Relaxed point defects in W3Cr5 (Amm2)

Each is one defect in a periodic cell, named by the atoms that it adds and removes. Nearby atoms may have rearranged, and its site needn't be the most stable one. Unless it was free, the lattice is the bulk crystal's, which may come from another functional.

One W vacancy (Cr40W23), relaxed in PBEsol:
63
Lattice="5.9284 8.3776 0 5.9284 -8.3776 0 -5.9284 0 -8.3866" pbc="T T T"
Cr -3.006 0 -8.354
W 0.001 0 -8.385
Cr -2.941 -2.072 -6.374
Cr 2.976 -2.044 -6.364
Cr -1.541 0 -6.363
Cr 4.393 0 -6.379
Cr 2.976 2.044 -6.364
Cr -2.941 2.072 -6.374
W 1.516 -4.216 -6.344
W 4.43 -4.15 -6.346
W 0.012 -2.046 -6.323
W 5.987 -1.919 -6.339
Cr 1.513 0 -6.349
W 5.987 1.919 -6.339
W 0.012 2.046 -6.323
W 1.516 4.216 -6.344
W 4.43 4.15 -6.346
W -3.033 0 -4.402
Cr -1.526 -2.088 -4.251
Cr -0.025 0 -4.259
W 2.937 0 -4.307
Cr -1.526 2.088 -4.251
Cr 1.51 -6.28 -4.237
Cr 2.966 -4.177 -4.196
W 5.927 -4.176 -4.201
Cr 1.511 -2.099 -4.237
Cr 4.416 -2.079 -4.248
Cr 5.874 0 -4.235
Cr 1.511 2.099 -4.237
Cr 4.416 2.079 -4.248
Cr 2.966 4.177 -4.196
W 5.927 4.176 -4.201
Cr 1.51 6.28 -4.237
Cr 2.963 -6.25 -2.171
Cr 1.514 -4.181 -2.151
Cr 4.402 -4.194 -2.161
Cr 2.952 -2.136 -2.164
W 7.441 0 -2.163
Cr 2.952 2.136 -2.164
Cr 1.514 4.181 -2.151
Cr 4.402 4.194 -2.161
Cr 2.963 6.25 -2.171
W 5.917 -6.226 -2.13
W 5.92 -2.16 -2.116
W 1.484 0 -2.101
W 4.387 0 -2.122
W 10.335 0 -2.143
W 5.92 2.16 -2.116
W 5.917 6.226 -2.13
W 2.968 -4.201 -0.129
Cr 5.931 -4.212 -0.066
W 2.968 4.201 -0.129
Cr 5.931 4.212 -0.066
Cr 4.409 -2.101 -0.038
Cr 7.451 -2.093 -0.049
Cr 10.367 -2.052 -0.042
Cr 1.51 -2.044 -0.037
Cr 8.895 0 -0.012
Cr 11.817 0 -0.041
Cr 1.51 2.044 -0.037
Cr 4.409 2.101 -0.038
Cr 7.451 2.093 -0.049
Cr 10.367 2.052 -0.042

One Cr vacancy (Cr39W24), relaxed in PBEsol:
63
Lattice="5.9284 8.3776 0 5.9284 -8.3776 0 -5.9284 0 -8.3866" pbc="T T T"
Cr 2.95 0 -8.381
Cr 2.949 -2.05 -6.358
Cr -4.392 0 -6.371
Cr -1.52 0 -6.354
Cr 4.381 0 -6.362
Cr 2.949 2.05 -6.358
W -0.005 -6.328 -6.344
W -1.519 -4.181 -6.34
W 1.511 -4.18 -6.336
Cr -2.969 -2.061 -6.347
W -0.004 -2.023 -6.325
Cr 1.515 0 -6.343
W -0.004 2.023 -6.325
Cr -2.969 2.061 -6.347
W -1.519 4.181 -6.34
W 1.511 4.18 -6.336
W -0.005 6.328 -6.344
W -2.953 0 -4.312
Cr 0.016 0 -4.253
W 3.001 0 -4.255
Cr 1.525 -6.261 -4.232
Cr 2.957 -4.201 -4.189
W 5.927 -4.195 -4.186
Cr -1.511 -2.095 -4.235
Cr 1.522 -2.084 -4.231
Cr 4.393 -2.108 -4.217
W 5.879 0 -4.229
Cr -1.511 2.095 -4.235
Cr 1.522 2.084 -4.231
Cr 4.393 2.108 -4.217
Cr 2.957 4.201 -4.189
W 5.927 4.195 -4.186
Cr 1.525 6.261 -4.232
Cr 2.959 -6.241 -2.157
Cr 4.404 -4.186 -2.15
Cr 4.404 4.186 -2.15
Cr 2.959 6.241 -2.157
W 5.936 -6.228 -2.127
Cr 1.51 -4.195 -2.15
Cr 2.978 -2.127 -2.15
W 5.86 -2.104 -2.125
W -1.503 0 -2.144
W 1.586 0 -2.116
W 7.445 0 -2.113
Cr 2.978 2.127 -2.15
W 5.86 2.104 -2.125
Cr 1.51 4.195 -2.15
W 5.936 6.228 -2.127
W 2.956 -4.201 -0.122
Cr 5.925 -4.181 -0.077
Cr 1.52 -2.098 -0.05
Cr 4.389 -2.069 -0.07
Cr 10.335 -2.092 -0.05
W 5.848 0 -0.05
Cr 1.52 2.098 -0.05
Cr 4.389 2.069 -0.07
Cr 10.335 2.092 -0.05
W 2.956 4.201 -0.122
Cr 5.925 4.181 -0.077
Cr 7.423 -2.087 -0.048
W 0.002 0 -0.005
Cr 2.987 0 -0.012
Cr 7.423 2.087 -0.048
